Relaxed structures: P6/mmm LaGa2(10-12) on Fm-3m TiC(100)

1 cell of LaGa2(10-12) on 4 of TiC(100), with [1-210] along [001]; the film is strained by +1.0% and +0.0% in the plane and −0.4% along its normal. The learned potential PET-MAD placed the film on the substrate, for up to three pairs of terminations. DFT then relaxed up to 6 Å on each side of the interface, with the rest of the substrate held and the rest of the film rigid, and the same atoms of each slab alone.

The interface (24 C, 14 Ga, 7 La and 24 Ti atoms), relaxed in r2SCAN+rVV10:
69
Lattice="3.0589 3.0589 0 -6.1178 6.1178 0 0 0 38.4" pbc="T T F"
C -0.001 3.059 6.876
C 3.058 3.059 6.876
C -3.06 6.118 6.876
C -0.001 6.118 6.876
Ti 1.528 1.53 6.976
Ti -1.531 4.589 6.976
Ti 1.528 4.589 6.976
Ti -1.531 7.648 6.976
C 1.528 1.529 9.049
C -1.531 4.588 9.049
C 1.528 4.588 9.049
C -1.531 7.647 9.049
Ti -0.001 0.002 9.066
Ti -3.06 3.061 9.066
Ti -0.001 3.061 9.066
Ti -3.06 6.12 9.066
Ti -1.53 1.532 11.21
Ti 1.528 1.532 11.21
C 0 3.058 11.202
C 3.058 3.058 11.202
Ti -4.589 4.591 11.21
Ti -1.53 4.591 11.21
C -3.059 6.117 11.202
C 0 6.117 11.202
Ti -0.001 0.002 13.353
C -1.531 1.532 13.383
C 1.528 1.531 13.361
Ti -3.059 3.059 13.358
Ti 0.001 3.058 13.361
C -4.589 4.589 13.385
C -1.532 4.591 13.372
Ti -3.06 6.119 13.353
Ti -1.536 1.536 15.5
Ti 1.53 1.529 15.501
C -0.008 3.067 15.545
Ti -4.581 4.581 15.477
Ti -1.532 4.591 15.507
C -6.117 6.117 15.526
C -3.055 6.114 15.547
C -3.061 3.061 15.56
C 1.526 1.532 17.607
Ti -3.065 3.065 17.637
Ti -0.021 3.079 17.609
Ti -6.111 6.111 17.56
Ti -3.048 6.106 17.607
C -1.54 4.599 17.706
C -1.542 1.542 17.751
C -4.588 4.588 17.847
Ga 1.472 1.587 19.601
Ga 1.857 4.26 19.757
La -4.734 4.733 20.493
Ga 0.554 5.562 21.397
Ga -1.733 4.79 21.918
La 0.539 2.52 22.379
Ga -3.243 6.299 23.17
Ga -2.521 8.635 23.642
La -3.259 3.261 24.375
Ga -0.929 0.93 24.987
Ga -0.147 3.206 25.62
La -3.955 7.015 26.254
Ga -1.669 4.719 26.881
Ga -0.867 6.975 27.561
La -1.637 1.637 28.029
Ga -2.401 8.509 28.779
Ga 1.409 1.64 29.428
La -2.412 5.464 30.018
Ga -0.135 3.186 30.8
Ga 0.471 5.641 30.983
La 2.818 3.289 31.591

The strained slab of P6/mmm LaGa2(10-12) alone (14 Ga and 7 La atoms), relaxed in r2SCAN+rVV10:
21
Lattice="3.0589 3.0589 0 -6.1178 6.1178 0 0 0 25.6" pbc="T T F"
Ga -4.572 7.63 6.78
Ga 2.233 3.883 7.34
La -1.683 7.799 7.516
Ga 0.577 5.539 8.348
Ga -1.731 4.788 9.002
La 0.462 2.596 9.576
Ga -3.362 6.42 9.951
Ga -5.55 5.55 10.832
La -3.318 3.317 11.397
Ga -0.976 0.977 12.058
Ga -0.194 3.253 12.691
La -4.002 7.062 13.325
Ga -1.716 4.766 13.952
Ga -0.914 7.022 14.632
La -1.684 1.684 15.1
Ga -2.448 8.556 15.85
Ga 1.362 1.687 16.499
La -2.459 5.511 17.089
Ga -0.182 3.233 17.871
Ga 0.424 5.688 18.054
La 2.771 3.336 18.662

The interface (24 C, 14 Ga, 7 La and 24 Ti atoms), relaxed in r2SCAN+rVV10:
69
Lattice="3.0589 3.0589 0 -6.1178 6.1178 0 0 0 38.4" pbc="T T F"
C -0.001 3.059 6.967
C 3.058 3.059 6.967
C -3.06 6.118 6.967
C -0.001 6.118 6.967
Ti 1.528 1.53 7.067
Ti -1.531 4.589 7.067
Ti 1.528 4.589 7.067
Ti -1.531 7.648 7.067
C 1.528 1.529 9.14
C -1.531 4.588 9.14
C 1.528 4.588 9.14
C -1.531 7.647 9.14
Ti -0.001 0.002 9.157
Ti -3.06 3.061 9.157
Ti -0.001 3.061 9.157
Ti -3.06 6.12 9.157
Ti -1.53 1.532 11.301
Ti 1.528 1.532 11.301
C 0 3.058 11.293
C 3.058 3.058 11.293
Ti -4.589 4.591 11.301
Ti -1.53 4.591 11.301
C -3.059 6.117 11.293
C 0 6.117 11.293
Ti -0.008 3.066 13.439
Ti -6.116 6.116 13.425
C -1.535 1.535 13.457
C 1.53 1.529 13.461
Ti -3.067 3.066 13.452
C -4.584 4.584 13.469
C -1.535 4.594 13.485
Ti -3.053 6.111 13.452
Ti -4.583 7.641 15.539
C -0.013 3.071 15.623
Ti -1.541 4.599 15.61
Ti 1.507 4.61 15.565
Ti -1.507 7.624 15.616
C -3.055 9.172 15.554
C -3.057 6.115 15.676
C -0.005 6.122 15.674
Ti -3.054 9.171 17.497
Ti -0.006 3.064 17.65
C 1.532 4.585 17.805
Ti -3.081 6.139 17.797
Ti 0.017 6.099 17.796
C -1.554 7.67 17.843
C 1.494 1.564 17.873
C -1.517 4.575 17.977
Ga -1.297 7.411 19.919
La 2.48 3.634 19.972
La -1.362 4.417 20.923
Ga -3.567 6.622 20.965
Ga 0.925 2.129 22.16
Ga 1.694 4.418 22.781
La -2.07 8.182 23.283
Ga 0.186 5.926 23.881
Ga -2.063 5.117 24.512
La 0.249 2.802 25.235
Ga -3.561 6.612 25.871
Ga -2.778 8.888 26.504
La -0.449 6.566 27.086
Ga 1.785 4.318 27.744
Ga -0.408 3.454 28.629
La -4.248 7.3 28.904
Ga -2.074 5.119 29.517
Ga -1.336 7.441 30.111
La 0.93 5.173 30.929
Ga -3.003 9.105 31.088
Ga 0.747 2.296 31.611

The strained slab of P6/mmm LaGa2(10-12) alone (14 Ga and 7 La atoms), relaxed in r2SCAN+rVV10:
21
Lattice="3.0589 3.0589 0 -6.1178 6.1178 0 0 0 25.6" pbc="T T F"
La 2.388 3.71 6.792
Ga -1.36 7.458 7.405
Ga -3.808 6.847 7.621
La -1.512 4.553 8.454
Ga 0.808 2.231 9.064
Ga 1.553 4.545 9.686
La -2.258 8.358 10.403
Ga 0.046 6.053 10.954
Ga -2.222 5.262 11.592
La 0.105 2.935 12.288
Ga -3.705 6.746 12.924
Ga -2.923 9.021 13.557
La -0.593 6.699 14.139
Ga 1.641 4.452 14.797
Ga -0.553 3.587 15.682
La -4.392 7.434 15.957
Ga -2.218 5.252 16.57
Ga -1.481 7.575 17.164
La 0.785 5.306 17.982
Ga 2.971 3.12 18.141
Ga 0.602 2.429 18.664
